Relaxed point defects in HgPtO2 (P21/c)

Each is one defect in a periodic cell, named by the atoms that it adds and removes. Nearby atoms may have rearranged, and its site needn't be the most stable one. Unless it was free, the lattice is the bulk crystal's, which may come from another functional.

One O vacancy (Hg16O31Pt16), loosely relaxed in r2SCAN:
63
Lattice="-8.6957 0 -5.6916 1.3588 -8.8646 -5.3288 -1.3588 -8.8646 5.3288" pbc="T T T"
Hg -7.252 -8.56 -10.602
Pt -5.526 -8.779 -8.495
Hg -8 -11.073 -8.354
Hg -8.014 -6.552 -8.344
O -6.785 -7.79 -7.217
O -6.785 -12.286 -7.12
O -4.948 -9.947 -6.862
O -4.891 -5.636 -6.763
Hg -8.643 -13.292 -5.693
Pt -6.151 -11.051 -5.654
Hg -8.688 -8.875 -5.685
Hg -3.723 -8.747 -5.571
Pt -6.176 -6.673 -5.633
Pt -6.351 -15.728 -5.531
Pt -1.091 -11.019 -5.417
O -7.412 -12.096 -4.464
O -7.463 -7.691 -4.464
O -7.407 -3.243 -4.42
O -2.414 -12.127 -4.318
O -2.441 -7.639 -4.261
O -5.526 -9.845 -4.164
O -5.545 -1.01 -4.176
O -5.67 -14.439 -4.119
O -5.605 -5.521 -4.082
O -0.509 -9.838 -3.889
O -0.56 -5.402 -3.887
Pt -6.867 -13.34 -2.96
Pt -6.836 -8.903 -2.966
Hg -4.356 -15.556 -2.885
Hg -4.235 -11.007 -2.948
Pt -6.886 -4.493 -2.92
Pt -1.82 -13.276 -2.76
Pt -1.83 -8.84 -2.755
Hg -4.439 -6.724 -2.815
Hg -4.36 -2.138 -2.811
Pt -1.853 -4.377 -2.739
O -8.132 -12.334 -1.778
O -8.208 -8.04 -1.802
O -3.082 -16.66 -1.584
O -3.11 -12.224 -1.622
O -3.13 -7.835 -1.6
O -3.112 -3.334 -1.59
O -6.211 -10.142 -1.497
O -6.395 -5.744 -1.391
O -1.222 -14.446 -1.227
O -1.228 -10.037 -1.236
O -1.26 -5.565 -1.213
O -1.116 -1.024 -1.111
Pt -7.485 -11.132 -0.3
Hg -5.089 -13.231 -0.183
Hg -4.898 -9.029 -0.228
Hg -5.051 -4.517 -0.213
Pt -2.498 -15.484 -0.067
Pt -2.522 -11.057 -0.079
Pt -2.538 -6.639 -0.082
Hg -0.077 -4.361 0.088
O -3.823 -12.071 1.064
O -3.791 -7.731 1.059
O -1.89 -9.912 1.474
O -1.914 -5.495 1.452
Pt -3.143 -8.844 2.632
Hg -0.827 -6.845 2.724
Hg -0.727 -11.11 2.774

One O vacancy (Hg16O31Pt16, charge -2), loosely relaxed in r2SCAN:
63
Lattice="-8.6957 0 -5.6916 1.3588 -8.8646 -5.3288 -1.3588 -8.8646 5.3288" pbc="T T T"
Pt -5.367 -8.621 -8.617
Hg -8.002 -6.521 -8.331
O -6.669 -7.74 -7.253
O -6.824 -12.304 -7.112
O -5.006 -10.019 -6.896
O -4.828 -5.653 -6.786
Pt -6.181 -11.059 -5.654
Hg -8.685 -8.816 -5.664
Hg -3.762 -8.75 -5.668
Hg -8.58 -13.394 -5.631
Pt -6.137 -6.642 -5.639
Pt -6.211 -15.718 -5.418
Pt -1.178 -6.617 -5.395
Hg 1.229 -8.4 -4.878
O -7.444 -12.07 -4.415
O -7.441 -7.644 -4.437
O -7.422 -3.129 -4.417
O -2.429 -12.176 -4.299
O -2.512 -7.641 -4.276
O -5.509 -9.825 -4.202
O -5.564 -14.266 -4.143
O -5.584 -5.439 -4.108
O -0.607 -9.909 -3.899
O -0.588 -5.365 -3.895
Hg -4.189 -10.986 -2.986
Pt -6.794 -8.9 -2.953
Pt -6.886 -4.431 -2.952
Hg -4.525 -15.874 -2.95
Pt -6.834 -13.314 -2.949
Pt -1.888 -8.849 -2.778
Hg -4.45 -6.67 -2.813
Pt -1.875 -4.369 -2.753
Hg -4.498 -2.222 -2.8
Pt -1.779 -13.301 -2.744
Hg 0.571 -11.147 -2.637
O -8.128 -12.408 -1.723
O -8.105 -8.096 -1.684
O -3.077 -12.226 -1.632
O -3.129 -7.792 -1.595
O -3.18 -3.393 -1.601
O -3.045 -16.722 -1.538
O -6.154 -10.189 -1.54
O -6.401 -5.695 -1.459
O -1.216 -14.476 -1.218
O -1.228 -9.99 -1.235
O -1.248 -5.537 -1.219
O -1.178 -1.161 -1.191
Pt -7.465 -11.125 -0.331
Hg -4.984 -13.286 -0.231
Hg -4.854 -9.032 -0.226
Hg -5.097 -4.518 -0.194
Pt -2.511 -11.034 -0.091
Pt -2.5 -6.629 -0.065
Pt -2.513 -2.217 -0.115
Hg -0.137 -4.277 0.133
O -3.824 -12.048 1.051
O -6.818 -9.84 1.06
O -3.747 -7.698 1.079
O -1.872 -9.901 1.444
O -1.846 -5.536 1.494
Pt -3.119 -8.864 2.63
Hg -0.813 -11.198 2.838
Hg -0.82 -6.931 2.869

One O vacancy (Hg16O31Pt16, charge -1, atomic moments summing to 0.9 μB), loosely relaxed in r2SCAN:
63
Lattice="-8.6957 0 -5.6916 1.3588 -8.8646 -5.3288 -1.3588 -8.8646 5.3288" pbc="T T T"
Hg -7.37 -8.489 -10.584
Pt -5.405 -8.662 -8.566
Hg -8.021 -6.535 -8.329
O -6.711 -7.749 -7.24
O -6.807 -12.29 -7.109
O -4.98 -9.977 -6.883
O -4.858 -5.635 -6.773
Hg -8.608 -13.343 -5.656
Pt -6.168 -11.047 -5.652
Hg -8.672 -8.841 -5.681
Hg -3.739 -8.762 -5.616
Pt -6.159 -6.643 -5.633
Pt -6.303 -15.733 -5.465
Pt -1.156 -6.628 -5.403
O -7.43 -12.072 -4.433
O -7.452 -7.656 -4.446
O -7.418 -3.166 -4.41
O -2.427 -12.17 -4.309
O -2.479 -7.638 -4.275
O -5.513 -9.825 -4.184
O -5.477 -0.984 -4.221
O -5.629 -14.348 -4.136
O -5.594 -5.463 -4.095
O -0.569 -9.883 -3.902
O -0.576 -5.383 -3.901
Pt -6.849 -13.317 -2.952
Hg -4.214 -11.007 -2.973
Pt -6.814 -8.901 -2.957
Hg -4.47 -15.738 -2.906
Pt -6.881 -4.448 -2.932
Pt -1.788 -13.295 -2.751
Pt -1.861 -8.841 -2.774
Hg -4.444 -6.685 -2.819
Pt -1.868 -4.378 -2.753
Hg -4.456 -2.217 -2.8
Hg 0.601 -11.132 -2.643
O -8.13 -12.361 -1.744
O -8.164 -8.085 -1.733
O -3.063 -16.716 -1.559
O -3.084 -12.228 -1.632
O -3.129 -7.807 -1.603
O -3.157 -3.385 -1.595
O -6.178 -10.168 -1.522
O -6.408 -5.719 -1.421
O -1.209 -14.471 -1.224
O -1.225 -10.004 -1.24
O -1.255 -5.548 -1.219
O -1.155 -1.11 -1.157
Pt -7.473 -11.117 -0.311
Hg -5.022 -13.261 -0.214
Hg -4.862 -9.039 -0.229
Hg -5.079 -4.542 -0.188
Pt -2.509 -11.047 -0.092
Pt -2.514 -6.636 -0.074
Pt -2.492 -2.196 -0.109
Hg -0.098 -4.317 0.11
O -3.82 -12.058 1.051
O -3.767 -7.713 1.07
O -1.875 -9.906 1.452
O -1.871 -5.523 1.471
Pt -3.123 -8.857 2.63
Hg -0.759 -11.149 2.795
Hg -0.807 -6.889 2.789
